Relaxed surfaces of SiPt4 (Cmmm)

Miller indices refer to the conventional cell with roughly a = 4.0 Å, b = 9.9 Å, c = 4.0 Å. A slab's termination, or an adsorbate's site, needn't be the most stable one. Unless it was free, the lattice is the bulk crystal's, which may come from another functional.

A (010) slab with CO added as an adsorbate (COPt32Si8), relaxed in RPBE with the first 20 atoms held:
42
Lattice="-5.4337 5.6012 0 -5.7738 -5.6012 0 0 0 22.3034" pbc="T T F"
Pt -4.713 -3.831 5.944
Pt -6.693 -1.79 5.944
Pt -9.468 -1.027 5.912
Pt -3.865 -1.027 5.912
Pt -7.372 1.007 5.92
Pt -1.768 1.007 5.92
Pt -4.543 1.77 5.944
Pt -6.523 3.811 5.944
Si -2.904 -2.808 7.284
Si -5.616 -0.012 7.284
Si -0.012 -0.012 7.284
Si -2.734 2.794 7.284
Pt -7.065 -1.408 8.82
Pt -1.461 -1.408 8.82
Pt -9.776 1.387 8.82
Pt -6.977 1.39 8.847
Pt -4.173 1.387 8.82
Pt -1.373 1.39 8.847
Pt -4.262 -1.412 8.851
Pt -4.091 4.189 8.851
Pt -5.562 2.786 10.947
Pt -5.711 -2.805 10.957
Pt -8.423 0.016 10.952
Pt -5.631 -0.006 10.981
Pt -2.83 -0.007 10.963
Pt -0.022 -0.011 10.95
Pt -2.748 2.803 10.98
Pt -2.93 -2.787 11.225
Si -4.436 -4.289 12.52
Si -7.071 -1.439 12.501
Si -1.379 -1.333 12.52
Si -4.156 1.398 12.501
Pt -5.304 -0.337 13.815
Pt -8.073 0.312 13.848
Pt -6.138 -3.219 13.902
Pt -2.399 0.406 13.895
Pt -5.871 2.449 13.855
Pt -3.092 3.156 13.887
Pt -3.26 -2.447 13.973
Pt -5.076 5.203 13.957
C -3.386 -2.327 15.843
O -3.445 -2.275 16.994

A (010) slab with CO added as an adsorbate (COPt32Si8), relaxed in RPBE with the first 20 atoms held:
42
Lattice="-5.4337 5.6012 0 -5.7738 -5.6012 0 0 0 22.3034" pbc="T T F"
Pt -4.713 -3.831 5.944
Pt -6.693 -1.79 5.944
Pt -9.468 -1.027 5.912
Pt -3.865 -1.027 5.912
Pt -7.372 1.007 5.92
Pt -1.768 1.007 5.92
Pt -4.543 1.77 5.944
Pt -6.523 3.811 5.944
Si -2.904 -2.808 7.284
Si -5.616 -0.012 7.284
Si -0.012 -0.012 7.284
Si -2.734 2.794 7.284
Pt -7.065 -1.408 8.82
Pt -1.461 -1.408 8.82
Pt -9.776 1.387 8.82
Pt -6.977 1.39 8.847
Pt -4.173 1.387 8.82
Pt -1.373 1.39 8.847
Pt -4.262 -1.412 8.851
Pt -4.091 4.189 8.851
Pt -5.696 -2.804 10.94
Pt -2.829 -0.022 10.946
Pt -8.422 -0.011 10.965
Pt -0.021 -0.009 10.978
Pt -5.536 2.788 10.962
Pt -2.73 2.785 10.978
Pt -5.626 -0.008 11.058
Pt -8.333 2.783 11.058
Si -4.408 -4.21 12.517
Si -7.063 -1.474 12.517
Si -1.459 -1.357 12.516
Si -4.122 1.388 12.516
Pt -8.027 0.371 13.804
Pt -5.931 2.405 13.809
Pt -6.146 -3.241 13.945
Pt -2.382 0.411 13.937
Pt -3.106 3.171 13.863
Pt -5.079 5.205 13.863
Pt -3.254 -2.454 13.958
Pt -5.272 -0.374 13.956
C -4.264 -1.413 15.395
O -4.259 -1.41 16.576
